Relaxed crystal structures

Sr2PrSbO6 (P21/c), relaxed in r2SCAN:
{"group": "P2_1/c", "cell": {"a": 5.898, "b": 6.03, "c": 10.241, "beta": 124.74}, "sites": [["Sr", "4e", 0.2618, 0.0432, 0.7498], ["Pr", "2a", 0, 0, 0], ["Sb", "2d", 0.5, 0, 0.5], ["O", "4e", 0.18, 0.0341, 0.2731], ["O", "4e", 0.2748, 0.6871, 0.0463], ["O", "4e", 0.372, 0.2284, 0.0536]]}

Ba2NdBiO6 (P21/c), relaxed in r2SCAN:
{"group": "P2_1/c", "cell": {"a": 6.207, "b": 6.175, "c": 10.672, "beta": 125.22}, "sites": [["Ba", "4e", 0.2573, 0.014, 0.7514], ["Nd", "2a", 0, 0, 0], ["Bi", "2d", 0.5, 0, 0.5], ["O", "4e", 0.1941, 0.0092, 0.2636], ["O", "4e", 0.2835, 0.7206, 0.0374], ["O", "4e", 0.3206, 0.2425, 0.0378]]}

LuBiMg2O6 (R3), relaxed in r2SCAN:
{"group": "R3", "cell": {"a": 5.37, "c": 14.417}, "sites": [["Mg", "3a", 0, 0, 0.358], ["Mg", "3a", 0, 0, 0.8561], ["Lu", "3a", 0, 0, 0.6427], ["Bi", "3a", 0, 0, 0.151], ["O", "9b", 0.3041, 0.0211, 0.2515], ["O", "9b", 0.6967, 0.0036, 0.7543]]}

YBiMg2O6 (R3), relaxed in r2SCAN:
{"group": "R3", "cell": {"a": 5.406, "c": 14.452}, "sites": [["Mg", "3a", 0, 0, 0.358], ["Mg", "3a", 0, 0, 0.8549], ["Y", "3a", 0, 0, 0.6394], ["Bi", "3a", 0, 0, 0.1509], ["O", "9b", 0.3053, 0.0316, 0.2516], ["O", "9b", 0.6951, 0.0056, 0.7553]]}

Ba2CeBiO6 (P-1), relaxed in r2SCAN:
{"group": "P-1", "cell": {"a": 6.223, "b": 6.199, "c": 8.775, "alpha": 90.33, "beta": 89.9, "gamma": 90.01}, "sites": [["Ba", "2i", 0.4985, 0.0165, 0.2514], ["Ba", "2i", 1.0054, 0.5191, 0.2519], ["Ce", "1a", 0, 0, 0], ["Ce", "1h", 0.5, 0.5, 0.5], ["Bi", "1e", 0.5, 0.5, 0], ["Bi", "1b", 0, 0, 0.5], ["O", "2i", 0.9339, 0.9867, 0.2378], ["O", "2i", 0.5674, 0.4933, 0.2351], ["O", "2i", 0.2522, 0.2682, 0.0373], ["O", "2i", 0.2699, 0.7503, 0.0361], ["O", "2i", 0.3069, 0.7914, 0.4685], ["O", "2i", 0.2094, 0.3065, 0.4667]]}

LuBiMg2O6 (P-1), relaxed in r2SCAN:
{"group": "P-1", "cell": {"a": 6.572, "b": 6.341, "c": 6.141, "alpha": 88.36, "beta": 93.18, "gamma": 88.83}, "sites": [["Bi", "1a", 0, 0, 0], ["Bi", "1h", 0.5, 0.5, 0.5], ["Lu", "2i", 0.2521, 0.4331, 0.9428], ["Mg", "2i", 0.9904, 0.2542, 0.4456], ["Mg", "2i", 0.4308, 0.9463, 0.254], ["O", "2i", 0.4282, 0.6144, 0.1726], ["O", "2i", 0.1919, 0.4601, 0.5823], ["O", "2i", 0.524, 0.1939, 0.4243], ["O", "2i", 0.3032, 0.083, 0.9521], ["O", "2i", 0.9835, 0.3137, 0.1112], ["O", "2i", 0.1063, 0.9431, 0.3214]]}

LuBiMg2O6 (R3), relaxed in r2SCAN:
{"group": "R3", "cell": {"a": 5.418, "c": 14.251}, "sites": [["Mg", "3a", 0, 0, 0.36], ["Mg", "3a", 0, 0, 0.6508], ["Lu", "3a", 0, 0, 0.869], ["Bi", "3a", 0, 0, 0.1519], ["O", "9b", 0.2814, -0.02, 0.2552], ["O", "9b", 0.6939, -0.008, 0.753]]}
